Relaxed structures: Im-3m Nb(110) on Pm-3m ZrRu(110)

2 cells of Nb(110) on 1 of ZrRu(110), with [001] along [001]; the film is strained by −1.2% and −1.2% in the plane and +2.1% along its normal. The learned potential PET-MAD placed the film on the substrate, for up to three pairs of terminations. DFT then relaxed up to 6 Å on each side of the interface, with the rest of the substrate held and the rest of the film rigid, and the same atoms of each slab alone.

The interface (Nb10Ru5Zr5), relaxed in r2SCAN+rVV10:
20
Lattice="3.2541 0 0 0 4.602 0 0 0 34.56" pbc="T T F"
Zr 0.007 0 6.773
Ru 1.634 2.298 7.021
Zr 0.006 2.301 9.089
Ru 1.627 4.6 9.108
Zr 0 0 11.428
Ru 1.627 2.301 11.428
Ru 1.627 0.001 13.705
Zr 0 2.301 13.718
Zr 0.001 0.001 15.991
Ru 1.628 2.302 16.04
Nb 0.002 2.302 18.302
Nb 1.629 0.002 18.451
Nb 0.005 0.002 20.742
Nb 1.632 2.302 20.734
Nb 1.635 0.002 23.067
Nb 0.008 2.303 23.067
Nb 0.005 0.004 25.45
Nb 1.632 2.305 25.45
Nb 1.625 0.004 27.712
Nb 3.252 2.305 27.712

The strained slab of Im-3m Nb(110) alone (Nb10), relaxed in r2SCAN+rVV10:
10
Lattice="3.2541 0 0 0 4.602 0 0 0 22.4" pbc="T T F"
Nb 1.636 0.008 6.587
Nb 0.009 2.311 6.585
Nb 0.015 0.007 8.846
Nb 1.642 2.309 8.846
Nb 1.649 0.008 11.198
Nb 0.022 2.309 11.198
Nb 0.019 0.01 13.581
Nb 1.646 2.311 13.581
Nb 1.639 0.01 15.842
Nb 0.012 2.311 15.842
